Relaxed surfaces of Hf3ZnN (Cmcm)

Miller indices refer to the conventional cell with roughly a = 3.3 Å, b = 11.2 Å, c = 8.7 Å. A slab's termination, or an adsorbate's site, needn't be the most stable one. Unless it was free, the lattice is the bulk crystal's, which may come from another functional.

A (010) slab with Hf6N2 beyond the crystal's formula (18 Hf, 6 N and 4 Zn atoms), relaxed in r2SCAN:
28
Lattice="3.3122 0 0 0 8.752 0 0 0 29.0968" pbc="T T F"
Hf 0 4.924 7.586
Hf 0 8.204 7.586
Hf 1.656 2.188 8.33
N 1.656 4.398 8.926
N 1.656 8.73 8.926
Hf 1.656 6.564 9.57
Hf 0 0.438 10.362
Hf 0 3.938 10.362
Zn 1.656 2.188 11.793
Zn 0 6.564 11.753
Hf 1.656 4.779 13.103
Hf 1.656 8.349 13.103
Hf 0 2.188 14.017
N 0 0 14.548
N 0 4.376 14.548
Hf 0 6.564 15.08
Hf 1.656 0.403 15.993
Hf 1.656 3.973 15.993
Zn 0 2.188 17.344
Zn 1.656 6.564 17.303
Hf 0 4.814 18.735
Hf 0 8.314 18.735
Hf 1.656 2.188 19.526
N 1.656 0.022 20.171
N 1.656 4.354 20.171
Hf 1.656 6.564 20.767
Hf 0 0.548 21.511
Hf 0 3.828 21.511

A (010) slab with Hf6N2 beyond the crystal's formula (24 Hf, 8 N and 6 Zn atoms), relaxed in r2SCAN:
38
Lattice="3.3122 0 0 0 17.5041 0 0 0 26.2957" pbc="T T F"
Zn 0 15.309 7.235
Hf 1.656 4.905 8.985
Hf 1.656 8.228 8.983
Hf 1.656 13.735 8.97
Hf 1.656 16.893 8.972
Hf 0 2.163 9.774
Hf 0 10.964 9.755
N 0 4.391 10.32
N 0 8.749 10.327
N 0 13.153 10.344
N 0 17.468 10.34
Hf 0 6.571 10.951
Hf 0 15.309 11.025
Hf 1.656 0.426 11.774
Hf 1.656 3.961 11.769
Hf 1.656 9.184 11.769
Hf 1.656 12.686 11.773
Zn 0 2.193 13.115
Zn 1.656 6.568 13.133
Zn 0 10.936 13.163
Zn 1.656 15.311 13.18
Hf 0 4.818 14.523
Hf 0 8.321 14.527
Hf 0 13.543 14.527
Hf 0 17.078 14.522
Hf 1.656 2.195 15.271
Hf 1.656 10.933 15.345
N 1.656 0.036 15.956
N 1.656 4.351 15.951
N 1.656 8.755 15.969
N 1.656 13.114 15.976
Hf 1.656 6.54 16.54
Hf 1.656 15.341 16.521
Hf 0 0.611 17.324
Hf 0 3.769 17.326
Hf 0 9.276 17.313
Hf 0 12.599 17.31
Zn 1.656 2.195 19.061

A (010) slab with Zn2 beyond the crystal's formula (24 Hf, 8 N and 10 Zn atoms), relaxed in r2SCAN:
42
Lattice="3.3122 0 0 0 17.5041 0 0 0 26.2957" pbc="T T F"
Zn 0 15.319 7.294
Zn 1.656 2.209 7.676
Zn 1.656 10.922 7.666
Hf 1.656 13.645 8.921
Hf 1.656 16.992 8.926
Hf 1.656 4.882 8.974
Hf 1.656 8.245 8.965
Hf 0 2.189 9.814
Hf 0 10.941 9.802
N 0 4.412 10.323
N 0 8.718 10.316
N 0 13.153 10.316
N 0 17.478 10.321
Hf 0 6.566 10.97
Hf 0 15.315 10.973
Hf 1.656 0.402 11.774
Hf 1.656 3.976 11.778
Hf 1.656 9.157 11.77
Hf 1.656 12.722 11.767
Zn 0 2.19 13.136
Zn 0 10.938 13.136
Zn 1.656 6.566 13.159
Zn 1.656 15.314 13.16
Hf 0 4.782 14.529
Hf 0 8.347 14.525
Hf 0 13.528 14.518
Hf 0 17.102 14.522
Hf 1.656 2.189 15.323
Hf 1.656 10.938 15.325
N 1.656 0.026 15.974
N 1.656 4.351 15.98
N 1.656 8.786 15.98
N 1.656 13.092 15.973
Hf 1.656 6.563 16.493
Hf 1.656 15.315 16.481
Hf 0 9.259 17.33
Hf 0 12.622 17.322
Hf 0 0.512 17.37
Hf 0 3.859 17.375
Zn 0 6.582 18.629
Zn 0 15.295 18.619
Zn 1.656 2.185 19.002

A (010) slab with Zn2 beyond the crystal's formula (12 Hf, 4 N and 6 Zn atoms), relaxed in r2SCAN:
22
Lattice="3.3122 0 0 0 8.752 0 0 0 26.2957" pbc="T T F"
Zn 0 6.564 7.299
Zn 1.656 2.188 7.675
Hf 1.656 4.898 8.927
Hf 1.656 8.23 8.927
Hf 0 2.188 9.822
N 0 4.407 10.32
N 0 8.721 10.32
Hf 0 6.564 10.983
Hf 1.656 0.402 11.775
Hf 1.656 3.974 11.775
Zn 0 2.188 13.128
Zn 1.656 6.564 13.168
Hf 0 4.778 14.521
Hf 0 8.35 14.521
Hf 1.656 2.188 15.313
N 1.656 0.031 15.975
N 1.656 4.345 15.975
Hf 1.656 6.564 16.474
Hf 0 0.522 17.369
Hf 0 3.854 17.369
Zn 0 6.564 18.62
Zn 1.656 2.188 18.997

A (010) slab (12 Hf, 4 N and 4 Zn atoms), relaxed in r2SCAN:
20
Lattice="3.3122 0 0 0 8.752 0 0 0 26.2957" pbc="T T F"
Zn 0 6.564 7.229
Hf 1.656 4.979 8.964
Hf 1.656 8.149 8.964
Hf 0 2.188 9.782
N 0 4.394 10.331
N 0 8.734 10.331
Hf 0 6.564 11.011
Hf 1.656 0.43 11.771
Hf 1.656 3.946 11.771
Zn 0 2.188 13.13
Zn 1.656 6.564 13.165
Hf 0 4.806 14.525
Hf 0 8.322 14.525
Hf 1.656 2.188 15.285
N 1.656 0.018 15.965
N 1.656 4.358 15.965
Hf 1.656 6.564 16.514
Hf 0 0.603 17.332
Hf 0 3.773 17.332
Zn 1.656 2.188 19.067

A (010) slab with Hf6Zn6 beyond the crystal's formula (24 Hf, 6 N and 12 Zn atoms), relaxed in r2SCAN:
42
Lattice="6.6244 0 0 0 8.752 0 0 0 26.2957" pbc="T T F"
Zn 6.601 6.54 7.296
Zn 3.318 6.557 7.324
Zn 1.708 2.153 7.679
Zn 4.911 2.158 7.677
Hf 1.646 4.86 8.912
Hf 4.969 4.862 8.922
Hf 1.591 8.191 8.876
Hf 5.008 8.204 8.894
Hf 3.313 2.156 9.846
Hf 6.618 2.165 9.819
N 3.312 4.397 10.316
N 6.619 4.402 10.313
N 6.617 8.733 10.304
Hf 3.298 6.61 10.925
Hf 0.004 6.58 10.971
Hf 1.586 0.372 11.817
Hf 5.038 0.396 11.835
Hf 1.659 4.007 11.762
Hf 4.964 3.995 11.776
Zn 0.038 2.219 13.132
Zn 3.275 2.195 13.109
Zn 4.93 6.533 13.164
Zn 1.694 6.557 13.187
Hf 3.309 4.745 14.534
Hf 0.005 4.757 14.52
Hf 3.383 8.38 14.478
Hf 6.555 8.356 14.46
Hf 4.964 2.172 15.324
Hf 1.67 2.142 15.371
N 4.975 0.019 15.991
N 4.974 4.35 15.983
N 1.657 4.355 15.979
Hf 1.655 6.596 16.45
Hf 4.975 6.587 16.477
Hf 6.585 0.548 17.402
Hf 3.378 0.561 17.419
Hf 3.323 3.892 17.384
Hf 6.624 3.89 17.374
Zn 0.057 6.594 18.618
Zn 3.26 6.599 18.617
Zn 1.65 2.195 18.972
Zn 4.992 2.212 19
